Relaxed structures: Fm-3m VH2(110) on I4/mcm KN3(001)

6 cells of VH2(110) on 2 of KN3(001), with [1-10] along [1-10]; the film is strained by +2.4% and −3.4% in the plane and +0.1% along its normal. The learned potential PET-MAD placed the film on the substrate, for up to three pairs of terminations. DFT then relaxed up to 6 Å on each side of the interface, with the rest of the substrate held and the rest of the film rigid, and the same atoms of each slab alone.

The interface (84 H, 24 K, 72 N and 42 V atoms), relaxed in r2SCAN+rVV10:
222
Lattice="6.0584 6.0584 0 -6.0584 6.0584 0 0 0 44.8" pbc="T T F"
N 0.84 2.202 6.845
N 0.008 3.033 6.836
N -0.828 3.86 6.831
N 0.84 8.26 6.845
N 0.008 9.091 6.836
N -0.828 9.919 6.831
K -0.003 0.003 8.257
K -3.022 3.035 8.26
K -0.003 6.061 8.257
K -3.022 9.093 8.26
N -0.829 2.196 9.972
N -0.001 3.029 9.968
N 0.827 3.861 9.968
N -0.829 8.254 9.972
N -0.001 9.087 9.968
N 0.827 9.92 9.968
N -2.197 5.228 10.05
N 3.862 5.228 10.05
N -3.026 6.061 10.061
N 3.033 6.061 10.061
N -3.857 6.891 10.057
N 2.201 6.891 10.057
K 0 0.005 11.773
K -3.031 3.033 11.775
K 3.028 3.033 11.775
K 0 6.063 11.773
N 0.836 2.193 13.517
N 0 3.029 13.517
N -0.836 3.865 13.517
N -3.865 5.223 13.517
N 2.193 5.223 13.517
N -3.029 6.058 13.517
N 3.029 6.058 13.517
N -2.193 6.894 13.517
N 3.865 6.894 13.517
N 0.836 8.252 13.517
N 0 9.088 13.517
N -0.836 9.923 13.517
K 0 0 15.244
K -3.029 3.029 15.244
K 3.029 3.029 15.244
K 0 6.058 15.244
N -0.836 2.193 16.97
N 0 3.029 16.97
N 0.836 3.865 16.97
N -2.193 5.223 16.97
N 3.865 5.223 16.97
N -3.029 6.058 16.97
N 3.029 6.058 16.97
N -3.865 6.894 16.97
N 2.193 6.894 16.97
N -0.836 8.252 16.97
N 0 9.088 16.97
N 0.836 9.923 16.97
K 0 0 18.697
K -3.029 3.029 18.697
K 3.029 3.029 18.697
K 0 6.058 18.697
N 0.836 2.193 20.424
N 0 3.029 20.424
N -0.836 3.865 20.424
N -3.865 5.223 20.424
N 2.193 5.223 20.424
N -3.029 6.058 20.424
N 3.029 6.058 20.424
N -2.193 6.894 20.424
N 3.865 6.894 20.424
N 0.836 8.252 20.424
N 0 9.088 20.424
N -0.836 9.923 20.424
K 0 0.001 22.114
K -3.028 3.029 22.113
K 3.031 3.032 22.198
K 0.003 6.06 22.198
N -0.805 2.223 23.801
N 3.835 5.2 23.782
N -2.169 5.257 23.769
N 3.003 6.031 23.775
N -2.999 6.089 23.764
N -3.831 6.921 23.773
N 2.173 6.863 23.781
N 0.811 9.898 23.806
N 0.008 3.041 24.03
N -0.006 9.081 24.027
N 0.826 3.856 24.26
N -0.822 8.263 24.252
K -3.027 3.038 25.496
K -6.048 6.059 25.499
K 0.002 6.059 25.927
K -3.029 9.083 25.923
N -3.455 5.628 26.568
N 3.5 6.529 26.573
N -4.22 4.864 27.309
N 2.73 5.758 27.305
N -2.682 6.402 27.294
N 4.269 7.297 27.299
H 0.368 1.743 28.889
H -1.283 3.394 28.89
H 2.211 3.682 28.946
H -2.729 4.827 28.947
H 0.656 5.237 28.946
H 4.31 5.8 28.95
H -4.257 6.355 28.947
H -0.604 6.899 28.93
H -2.185 8.48 28.931
H 1.307 8.766 28.912
H -0.318 10.391 28.912
V -1.46 1.566 28.992
V 2.462 5.488 29.034
V -2.415 6.67 29.029
H 2.774 7.336 28.951
V 1.5 10.585 28.992
V -0.438 8.646 29.441
V 0.455 3.481 29.451
V -2.051 4.095 30.424
V 5.053 5.148 30.437
V -4.99 7.034 30.423
V 2.122 8.079 30.437
H -0.714 0.828 30.494
H -2.198 2.312 30.494
H -3.795 3.805 30.491
H 3.291 4.833 30.506
H -5.28 5.289 30.491
H -1.743 5.859 30.503
V 0.032 6.095 30.472
H 1.807 6.317 30.506
H -3.225 7.341 30.503
V -2.989 9.116 30.472
H 1.381 2.672 30.631
H -0.354 4.407 30.631
H 0.42 7.781 30.631
H -1.304 9.505 30.631
V 0.536 3.562 31.915
V -0.457 8.628 31.922
V -1.48 1.546 32.003
H 0.316 1.741 31.968
H -1.285 3.342 31.968
H 2.342 3.797 31.981
V -4.505 4.58 31.998
H -2.722 4.814 31.972
H 0.771 5.368 31.981
V 2.555 5.581 32.008
H 4.339 5.826 31.977
H -4.27 6.362 31.972
V -2.49 6.595 32.005
H -0.699 6.821 31.982
H 2.8 7.365 31.977
H -2.263 8.386 31.982
H 1.361 8.847 31.968
H -0.238 10.446 31.967
H -0.726 0.811 33.462
H -2.215 2.3 33.462
H 1.293 2.831 33.462
H -3.756 3.841 33.462
V -1.974 4.08 33.461
H -0.196 4.32 33.462
H 3.312 4.85 33.462
H -5.245 5.33 33.462
H -1.736 5.86 33.462
V 0.045 6.1 33.461
H 1.824 6.339 33.462
V -5.004 7.11 33.461
H -3.225 7.349 33.462
H 0.283 7.879 33.462
V 2.065 8.119 33.461
V -2.984 9.129 33.461
H -1.206 9.369 33.462
V -0.965 11.149 33.461
V -1.485 1.542 34.909
H 0.321 1.772 34.93
H -1.255 3.347 34.932
V 0.534 3.562 34.909
H 2.34 3.791 34.93
V -4.514 4.572 34.909
H -2.708 4.801 34.93
H 0.765 5.367 34.932
V 2.554 5.581 34.909
H 4.36 5.811 34.93
H -4.284 6.376 34.932
V -2.495 6.591 34.909
H -0.689 6.82 34.93
H 2.784 7.386 34.932
H -2.264 8.396 34.932
V -0.475 8.611 34.909
H 1.331 8.84 34.93
H -0.245 10.415 34.932
H -0.657 0.755 36.321
H -2.271 2.369 36.321
H 1.362 2.774 36.321
H -3.686 3.784 36.321
H -0.252 4.388 36.321
H 3.382 4.794 36.321
H -5.301 5.398 36.321
H -1.667 5.803 36.321
H 1.768 6.408 36.321
H -3.281 7.418 36.321
H 0.352 7.823 36.321
H -1.262 9.437 36.321
V -1.958 4.099 36.479
V 0.062 6.118 36.479
V -4.987 7.128 36.479
V 2.081 8.138 36.479
V -2.967 9.148 36.479
V -0.948 11.167 36.479
V 0.366 3.39 37.539
V 2.385 5.41 37.539
V -2.663 6.419 37.539
V 4.405 7.429 37.539
V -0.644 8.439 37.539
V 1.376 10.458 37.539
H 0.156 1.668 37.995
H -1.355 3.179 38
H 2.176 3.688 37.995
H -2.873 4.697 37.995
H 0.665 5.198 38
H 4.195 5.707 37.995
H -4.384 6.208 38
H -0.853 6.717 37.995
H 2.684 7.217 38
H -2.365 8.227 38
H 1.166 8.736 37.995
H -0.345 10.247 38

The strained slab of Fm-3m VH2(110) alone (84 H and 42 V atoms), relaxed in r2SCAN+rVV10:
126
Lattice="6.0584 6.0584 0 -6.0584 6.0584 0 0 0 22.4" pbc="T T F"
H 0.292 1.822 6.61
H -1.205 3.319 6.611
H 2.312 3.842 6.611
H -2.737 4.851 6.61
H 0.815 5.339 6.611
H 4.331 5.861 6.611
H -4.234 6.348 6.611
H -0.718 6.871 6.611
H 2.834 7.358 6.611
H -2.215 8.368 6.611
H 1.302 8.89 6.61
H -0.195 10.387 6.611
V -1.465 1.562 7.05
V 0.554 3.581 7.05
V -4.494 4.591 7.05
V 2.574 5.601 7.05
V -2.475 6.611 7.05
V -0.455 8.63 7.05
V -1.973 4.083 8.146
V 0.046 6.102 8.146
V -5.003 7.112 8.146
V 2.066 8.122 8.146
V -2.983 9.131 8.146
V -0.964 11.151 8.146
H -0.665 0.758 8.308
H -2.269 2.362 8.307
H 1.354 2.777 8.308
H -3.694 3.787 8.308
H -0.25 4.381 8.307
H 3.374 4.797 8.308
H -5.299 5.391 8.307
H -1.675 5.806 8.308
H 1.77 6.401 8.307
H -3.279 7.411 8.307
H 0.345 7.826 8.308
H -1.26 9.43 8.307
V -1.467 1.56 9.688
H 0.339 1.773 9.695
H -1.254 3.366 9.694
V 0.552 3.58 9.688
H 2.358 3.792 9.695
V -4.496 4.589 9.688
H -2.69 4.802 9.695
H 0.765 5.386 9.694
V 2.572 5.599 9.688
H 4.378 5.812 9.695
H -4.284 6.395 9.694
V -2.477 6.609 9.688
H -0.671 6.821 9.695
H 2.784 7.405 9.694
H -2.264 8.415 9.694
V -0.457 8.628 9.688
H 1.349 8.841 9.695
H -0.245 10.434 9.694
H -0.718 0.821 11.198
H -2.207 2.31 11.197
H 1.301 2.84 11.198
H -3.748 3.85 11.198
V -1.966 4.09 11.197
H -0.188 4.329 11.197
H 3.321 4.86 11.198
H -5.236 5.339 11.197
H -1.728 5.869 11.198
V 0.053 6.109 11.197
H 1.832 6.349 11.197
V -4.995 7.119 11.197
H -3.217 7.359 11.197
H 0.291 7.889 11.198
V 2.073 8.129 11.197
V -2.976 9.138 11.197
H -1.197 9.378 11.197
V -0.956 11.158 11.197
V -1.477 1.552 12.645
V 0.542 3.571 12.645
V -4.506 4.581 12.645
V 2.562 5.591 12.645
V -2.487 6.601 12.645
V -0.467 8.62 12.645
H 0.329 1.781 12.666
H -1.246 3.357 12.668
H 2.349 3.801 12.666
H -2.7 4.81 12.666
H 0.773 5.376 12.668
H 4.368 5.82 12.666
H -4.276 6.386 12.668
H -0.681 6.83 12.666
H 2.792 7.395 12.668
H -2.256 8.405 12.668
H 1.339 8.849 12.666
H -0.237 10.425 12.668
H -0.649 0.764 14.057
H -2.263 2.378 14.057
H 1.37 2.784 14.057
H -3.678 3.793 14.057
H -0.244 4.398 14.057
H 3.39 4.803 14.057
H -5.292 5.408 14.057
H -1.659 5.813 14.057
H 1.776 6.417 14.057
H -3.273 7.427 14.057
H 0.361 7.832 14.057
H -1.253 9.447 14.057
V 1.08 1.079 14.215
V 3.099 3.098 14.215
V -1.95 4.108 14.215
V 5.119 5.118 14.215
V 0.07 6.128 14.215
V 2.09 8.147 14.215
V 0.374 3.4 15.275
V 2.393 5.419 15.275
V -2.655 6.429 15.275
V 4.413 7.439 15.275
V -0.636 8.448 15.275
V 1.384 10.468 15.275
H 0.165 1.678 15.731
H -1.347 3.188 15.736
H 2.184 3.697 15.731
H -2.865 4.707 15.731
H 0.673 5.207 15.736
H 4.204 5.717 15.731
H -4.376 6.217 15.736
H -0.845 6.726 15.731
H 2.692 7.227 15.736
H -2.357 8.237 15.736
H 1.174 8.746 15.731
H -0.337 10.256 15.736
